Relaxed structures from a DFT study of these cases:
- the reaction Si* + F* + Hdmae(g) → Si(dmae)* + HF(g) (dmae = 2-dimethylaminoethoxide) at a top Si atom (originally bonded to 3 O and 1 F) on α-cristobalite SiO2(101) with 4.9 F per nm²
- a top Si atom (originally bonded to 3 O and 1 F) carrying 1 dmae (the surface has 1 F fewer; dmae = 2-dimethylaminoethoxide) on α-cristobalite SiO2(101) with 4.9 F per nm²

They can include metastable forms and reference structures, such as a clean host or a free molecule. Learned potentials proposed many of the starting structures, and made any amorphous part.

A slab (C4F7H18NO57Si32), relaxed in r2SCAN+rVV10 with the first 40 atoms held:
119
Lattice="12.8567 0 0 -2.0524 12.6918 0 0 0 27.5" pbc="T T F"
H 7.08 2.814 6
H 3.353 5.987 6
H -0.375 9.16 6
H 8.755 12.333 6
H 1.73 0.184 6.474
H 10.859 3.357 6.474
H 7.132 6.53 6.474
H 3.405 9.703 6.474
O 5.86 1.102 7.332
O 2.133 4.275 7.332
O 11.262 7.448 7.332
O 7.535 10.621 7.332
Si 6.589 2.542 7.355
Si 2.862 5.715 7.355
Si -0.866 8.888 7.355
Si 8.264 12.061 7.355
Si 2.254 0.295 7.843
O 9.267 0.518 7.773
Si 11.383 3.467 7.843
O 5.539 3.691 7.773
Si 7.656 6.64 7.843
O 1.812 6.864 7.773
Si 3.929 9.813 7.843
O 10.941 10.037 7.773
O 0 2.816 7.898
O 9.129 5.989 7.898
O 5.402 9.162 7.898
O 1.675 12.335 7.898
Si 5.232 0.017 8.345
O 2.383 1.84 8.29
Si 1.505 3.19 8.345
O 11.512 5.013 8.29
Si 10.634 6.363 8.345
O 7.785 8.186 8.29
Si 6.907 9.536 8.345
O 4.058 11.358 8.29
O 7.806 2.577 8.414
O 4.078 5.75 8.414
O 0.351 8.923 8.414
O 9.481 12.096 8.414
Si 9.104 1.72 8.844
Si 5.375 4.891 8.846
Si 1.65 8.065 8.844
Si 10.779 11.238 8.845
O 10.407 2.676 8.866
O 6.68 5.846 8.865
O 2.954 9.019 8.866
O -0.774 12.192 8.866
O 5.269 0.644 9.83
O 1.54 3.816 9.833
O 10.664 6.999 9.831
O 6.93 10.162 9.836
O 8.913 1.127 10.331
O 5.165 4.302 10.329
O 1.448 7.475 10.332
O 10.579 10.648 10.333
Si 4.682 0.42 11.316
Si 1.013 3.564 11.338
O 9.376 5.299 11.33
Si 10.112 6.735 11.321
O 5.644 8.457 11.341
Si 6.374 9.899 11.327
O 1.886 11.672 11.342
O 0.246 2.139 11.36
O 3.651 1.599 11.665
O -0.037 4.734 11.722
O 9.068 7.895 11.729
O 5.329 11.058 11.733
Si 9.517 1.288 11.822
Si 5.781 4.43 11.818
Si 2.058 7.648 11.819
Si -1.669 10.81 11.823
O 10.989 0.634 11.908
O 7.266 3.796 11.853
O 3.522 6.977 11.902
O -0.202 10.144 11.904
O 9.662 2.842 12.239
O 5.917 5.988 12.245
O 2.211 9.206 12.217
O -1.522 12.363 12.238
Si 12.499 1.008 12.328
Si 8.761 4.172 12.3
Si 5.036 7.328 12.314
Si 1.306 10.533 12.314
O 5.907 0.44 12.375
O 2.22 3.624 12.398
O 11.326 6.777 12.383
O 7.591 9.946 12.387
O 8.519 0.52 12.828
Si 3.5 2.726 12.842
O 4.848 3.623 12.836
Si -0.219 5.933 12.78
O 1.066 6.897 12.843
Si 8.899 9.099 12.791
O 10.198 10.044 12.838
Si 5.156 12.278 12.779
F 12.527 1.543 13.808
F 8.77 4.724 13.775
F 5.079 7.881 13.79
F 1.347 11.056 13.797
O 3.264 1.885 14.18
F -0.433 5.336 14.219
F 8.691 8.505 14.227
F 4.945 11.699 14.223
H 3.127 6.629 15.096
H 5.256 5.68 15.234
N 3.484 4.581 15.348
H 1.678 5.642 15.348
H 5.495 3.947 15.417
C 3.488 2.122 15.564
C 2.715 5.782 15.645
C 4.876 4.786 15.728
H 4.562 2.07 15.762
H 1.826 3.429 15.815
C 2.899 3.435 16.027
H 3.011 1.302 16.102
H 2.738 6.03 16.72
H 4.988 4.923 16.818
H 3.021 3.5 17.125

A slab (C4F7H18NO57Si32), relaxed in r2SCAN+rVV10 with the first 40 atoms held:
119
Lattice="12.8567 0 0 -2.0524 12.6918 0 0 0 27.5" pbc="T T F"
H 7.08 2.814 6
H 3.353 5.987 6
H -0.375 9.16 6
H 8.755 12.333 6
H 1.73 0.184 6.474
H 10.859 3.357 6.474
H 7.132 6.53 6.474
H 3.405 9.703 6.474
O 5.86 1.102 7.332
O 2.133 4.275 7.332
O 11.262 7.448 7.332
O 7.535 10.621 7.332
Si 6.589 2.542 7.355
Si 2.862 5.715 7.355
Si -0.866 8.888 7.355
Si 8.264 12.061 7.355
Si 2.254 0.295 7.843
O 9.267 0.518 7.773
Si 11.383 3.467 7.843
O 5.539 3.691 7.773
Si 7.656 6.64 7.843
O 1.812 6.864 7.773
Si 3.929 9.813 7.843
O 10.941 10.037 7.773
O 0 2.816 7.898
O 9.129 5.989 7.898
O 5.402 9.162 7.898
O 1.675 12.335 7.898
Si 5.232 0.017 8.345
O 2.383 1.84 8.29
Si 1.505 3.19 8.345
O 11.512 5.013 8.29
Si 10.634 6.363 8.345
O 7.785 8.186 8.29
Si 6.907 9.536 8.345
O 4.058 11.358 8.29
O 7.806 2.577 8.414
O 4.078 5.75 8.414
O 0.351 8.923 8.414
O 9.481 12.096 8.414
Si 9.102 1.72 8.843
Si 5.374 4.889 8.847
Si 1.65 8.067 8.839
Si 10.78 11.239 8.843
O 10.406 2.675 8.866
O 6.68 5.847 8.865
O 2.955 9.018 8.867
O -0.775 12.193 8.866
O 5.274 0.634 9.823
O 1.554 3.804 9.846
O 10.657 7.007 9.826
O 6.926 10.167 9.835
O 8.902 1.128 10.33
O 5.164 4.305 10.331
O 1.448 7.478 10.328
O 10.584 10.646 10.332
Si 4.665 0.526 11.317
O 0.185 2.159 11.332
O 9.391 5.309 11.349
Si 10.117 6.75 11.32
Si 6.378 9.92 11.332
Si 1.028 3.544 11.351
O 5.662 8.471 11.365
O 1.842 11.788 11.426
O 3.711 1.785 11.552
O 0.023 4.76 11.743
O 9.074 7.906 11.739
O 5.328 11.074 11.739
Si 9.509 1.287 11.819
O 7.273 3.801 11.844
Si 5.777 4.42 11.818
Si 2.074 7.699 11.8
Si -1.659 10.822 11.818
O 10.972 0.613 11.898
O 3.528 7.008 11.9
O -0.19 10.167 11.912
O 9.669 2.843 12.231
O 5.913 5.985 12.241
O 2.235 9.266 12.151
O -1.522 12.381 12.22
O 5.933 0.512 12.334
Si 12.478 1.01 12.299
Si 8.765 4.172 12.297
Si 5.048 7.333 12.319
Si 1.313 10.58 12.33
O 11.352 6.809 12.357
O 7.605 9.974 12.382
O 2.168 3.512 12.483
O 8.523 0.526 12.839
Si -0.189 5.982 12.766
O 1.09 6.958 12.848
Si 8.906 9.121 12.79
O 10.21 10.06 12.84
Si 5.139 12.314 12.76
O 4.863 3.641 12.871
Si 3.518 2.693 12.967
F 12.507 1.542 13.787
F 8.768 4.708 13.78
F 5.081 7.857 13.808
O 3.575 1.319 13.897
F 1.351 10.98 13.853
F -0.419 5.425 14.223
F 8.693 8.536 14.231
F 4.887 11.747 14.208
H 2.895 5.561 14.29
H 1.155 3.996 14.808
H 4.568 5.183 14.758
N 3.213 3.578 14.888
C 3.521 5.013 14.994
H 1.539 2.318 15.181
C 3.89 1.323 15.275
H 4.775 0.703 15.438
H 5.16 3.067 15.415
C 1.83 3.35 15.355
C 4.148 2.765 15.688
H 3.06 0.879 15.832
H 3.316 5.373 16.006
H 1.756 3.578 16.423
H 4.004 2.929 16.761

A slab (C4F7H18NO57Si32), relaxed in r2SCAN+rVV10 with the first 40 atoms held:
119
Lattice="12.8567 0 0 -2.0524 12.6918 0 0 0 27.5" pbc="T T F"
H 7.08 2.814 6
H 3.353 5.987 6
H -0.375 9.16 6
H 8.755 12.333 6
H 1.73 0.184 6.474
H 10.859 3.357 6.474
H 7.132 6.53 6.474
H 3.405 9.703 6.474
O 5.86 1.102 7.332
O 2.133 4.275 7.332
O 11.262 7.448 7.332
O 7.535 10.621 7.332
Si 6.589 2.542 7.355
Si 2.862 5.715 7.355
Si -0.866 8.888 7.355
Si 8.264 12.061 7.355
Si 2.254 0.295 7.843
O 9.267 0.518 7.773
Si 11.383 3.467 7.843
O 5.539 3.691 7.773
Si 7.656 6.64 7.843
O 1.812 6.864 7.773
Si 3.929 9.813 7.843
O 10.941 10.037 7.773
O 0 2.816 7.898
O 9.129 5.989 7.898
O 5.402 9.162 7.898
O 1.675 12.335 7.898
Si 5.232 0.017 8.345
O 2.383 1.84 8.29
Si 1.505 3.19 8.345
O 11.512 5.013 8.29
Si 10.634 6.363 8.345
O 7.785 8.186 8.29
Si 6.907 9.536 8.345
O 4.058 11.358 8.29
O 7.806 2.577 8.414
O 4.078 5.75 8.414
O 0.351 8.923 8.414
O 9.481 12.096 8.414
Si 9.103 1.719 8.843
Si 5.376 4.891 8.846
Si 1.649 8.064 8.844
Si 10.779 11.238 8.845
O 10.408 2.674 8.867
O 6.68 5.847 8.865
O 2.952 9.021 8.866
O -0.774 12.193 8.866
O 5.255 0.649 9.833
O 1.532 3.823 9.829
O 10.672 6.996 9.832
O 6.94 10.168 9.833
O 8.898 1.125 10.329
O 5.18 4.294 10.33
O 1.452 7.462 10.328
O 10.581 10.647 10.333
Si 4.722 0.395 11.335
Si 1.019 3.557 11.334
O 9.408 5.274 11.325
Si 10.135 6.716 11.326
O 5.667 8.448 11.323
Si 6.401 9.886 11.326
O 0.294 2.113 11.363
O 1.939 11.644 11.356
O -0.045 4.702 11.744
O 9.081 7.863 11.744
O 11.013 0.617 11.835
Si 9.538 1.27 11.806
O 3.687 1.543 11.773
Si 5.808 4.438 11.814
Si 2.079 7.615 11.81
Si -1.653 10.793 11.818
O 5.352 11.035 11.752
O 7.286 3.786 11.855
O 3.55 6.956 11.871
O -0.18 10.135 11.869
O 9.681 2.82 12.236
O 5.955 5.995 12.228
O 2.227 9.172 12.214
Si 12.507 0.986 12.311
Si 8.787 4.154 12.299
Si 5.057 7.324 12.3
Si 1.326 10.499 12.302
O -1.508 12.342 12.251
O 5.964 0.432 12.369
O 2.251 3.64 12.362
O 11.353 6.766 12.382
O 7.623 9.93 12.379
O 8.573 0.486 12.832
O 4.855 3.662 12.845
Si -0.202 5.912 12.799
O 1.101 6.853 12.837
Si 8.923 9.076 12.797
O 10.231 10.011 12.835
Si 5.201 12.26 12.791
Si 3.513 2.755 12.85
F 12.471 1.522 13.789
F 8.803 4.709 13.77
F 5.081 7.883 13.77
F 1.344 11.013 13.792
F -0.414 5.335 14.241
F 8.708 8.501 14.238
F 4.968 11.703 14.239
O 3.191 2.248 14.331
H 3.96 0.395 14.802
H 5.069 1.749 15.095
H 1.616 0.06 15.151
C 4.024 1.425 15.162
H 1.082 2.602 15.651
C -0.347 12.679 16.249
H 0.338 11.858 16.479
C 3.559 1.516 16.608
H -1.332 12.424 16.644
C 1.244 2.314 16.698
N 2.168 1.206 16.876
H 3.76 2.519 16.99
H 0.278 2.037 17.127
H 4.196 0.819 17.172
H 1.615 3.185 17.241

A slab (C4F7H18NO57Si32), relaxed in r2SCAN+rVV10 with the first 40 atoms held:
119
Lattice="12.8567 0 0 -2.0524 12.6918 0 0 0 27.5" pbc="T T F"
H 7.08 2.814 6
H 3.353 5.987 6
H -0.375 9.16 6
H 8.755 12.333 6
H 1.73 0.184 6.474
H 10.859 3.357 6.474
H 7.132 6.53 6.474
H 3.405 9.703 6.474
O 5.86 1.102 7.332
O 2.133 4.275 7.332
O 11.262 7.448 7.332
O 7.535 10.621 7.332
Si 6.589 2.542 7.355
Si 2.862 5.715 7.355
Si -0.866 8.888 7.355
Si 8.264 12.061 7.355
Si 2.254 0.295 7.843
O 9.267 0.518 7.773
Si 11.383 3.467 7.843
O 5.539 3.691 7.773
Si 7.656 6.64 7.843
O 1.812 6.864 7.773
Si 3.929 9.813 7.843
O 10.941 10.037 7.773
O 0 2.816 7.898
O 9.129 5.989 7.898
O 5.402 9.162 7.898
O 1.675 12.335 7.898
Si 5.232 0.017 8.345
O 2.383 1.84 8.29
Si 1.505 3.19 8.345
O 11.512 5.013 8.29
Si 10.634 6.363 8.345
O 7.785 8.186 8.29
Si 6.907 9.536 8.345
O 4.058 11.358 8.29
O 7.806 2.577 8.414
O 4.078 5.75 8.414
O 0.351 8.923 8.414
O 9.481 12.096 8.414
Si 9.102 1.719 8.844
Si 5.377 4.892 8.844
Si 1.649 8.063 8.842
Si 10.779 11.238 8.845
O 10.408 2.672 8.866
O 6.68 5.849 8.864
O 2.951 9.02 8.866
O -0.774 12.192 8.866
O 5.243 0.635 9.84
O 1.548 3.82 9.833
O 10.667 6.993 9.833
O 6.943 10.174 9.83
O 8.889 1.126 10.329
O 5.185 4.295 10.326
O 1.447 7.446 10.318
O 10.584 10.643 10.333
Si 4.716 0.399 11.349
O 0.27 2.1 11.307
Si 1.013 3.537 11.328
O 9.388 5.276 11.321
Si 10.127 6.712 11.326
O 5.634 8.474 11.304
Si 6.391 9.899 11.319
O 1.92 11.655 11.398
O -0.048 4.686 11.736
O 9.08 7.864 11.747
O 5.352 11.057 11.739
O 10.994 0.612 11.835
Si 9.523 1.275 11.808
O 3.692 1.562 11.778
Si 5.802 4.468 11.811
Si 2.077 7.6 11.798
Si -1.66 10.793 11.822
O 7.268 3.791 11.881
O 3.548 6.941 11.86
O -0.187 10.135 11.886
O 9.671 2.825 12.233
O 5.977 6.03 12.194
O 2.228 9.16 12.183
O -1.521 12.348 12.24
Si 12.492 0.99 12.282
Si 8.775 4.159 12.305
Si 5.051 7.338 12.283
Si 1.324 10.481 12.317
O 5.959 0.44 12.38
O 2.212 3.582 12.398
O 11.348 6.75 12.379
O 7.608 9.923 12.378
O 8.564 0.496 12.841
O 4.809 3.75 12.84
Si -0.205 5.897 12.79
O 1.098 6.84 12.826
Si 8.912 9.078 12.799
O 10.216 10.017 12.834
Si 5.195 12.266 12.797
Si 3.534 2.764 12.87
F 12.479 1.576 13.743
F 8.813 4.719 13.774
F 5.072 7.894 13.755
F 1.362 10.93 13.826
H 2.209 0.585 13.987
F -0.412 5.32 14.234
F 8.699 8.505 14.242
F 4.97 11.684 14.236
O 3.425 2.244 14.378
C 2.774 1.043 14.805
H 3.553 0.343 15.107
H 1.156 2.155 15.618
C 1.82 1.352 15.943
N 1.011 0.189 16.271
H 0.547 11.502 16.315
H 12.12 1.304 16.535
H 2.39 1.728 16.813
C -0.267 11.853 16.949
C 12.723 0.574 17.077
H -0.911 11 17.165
H 10.055 12.388 17.277
H 0.162 12.212 17.903
H 0.159 1.015 18.047
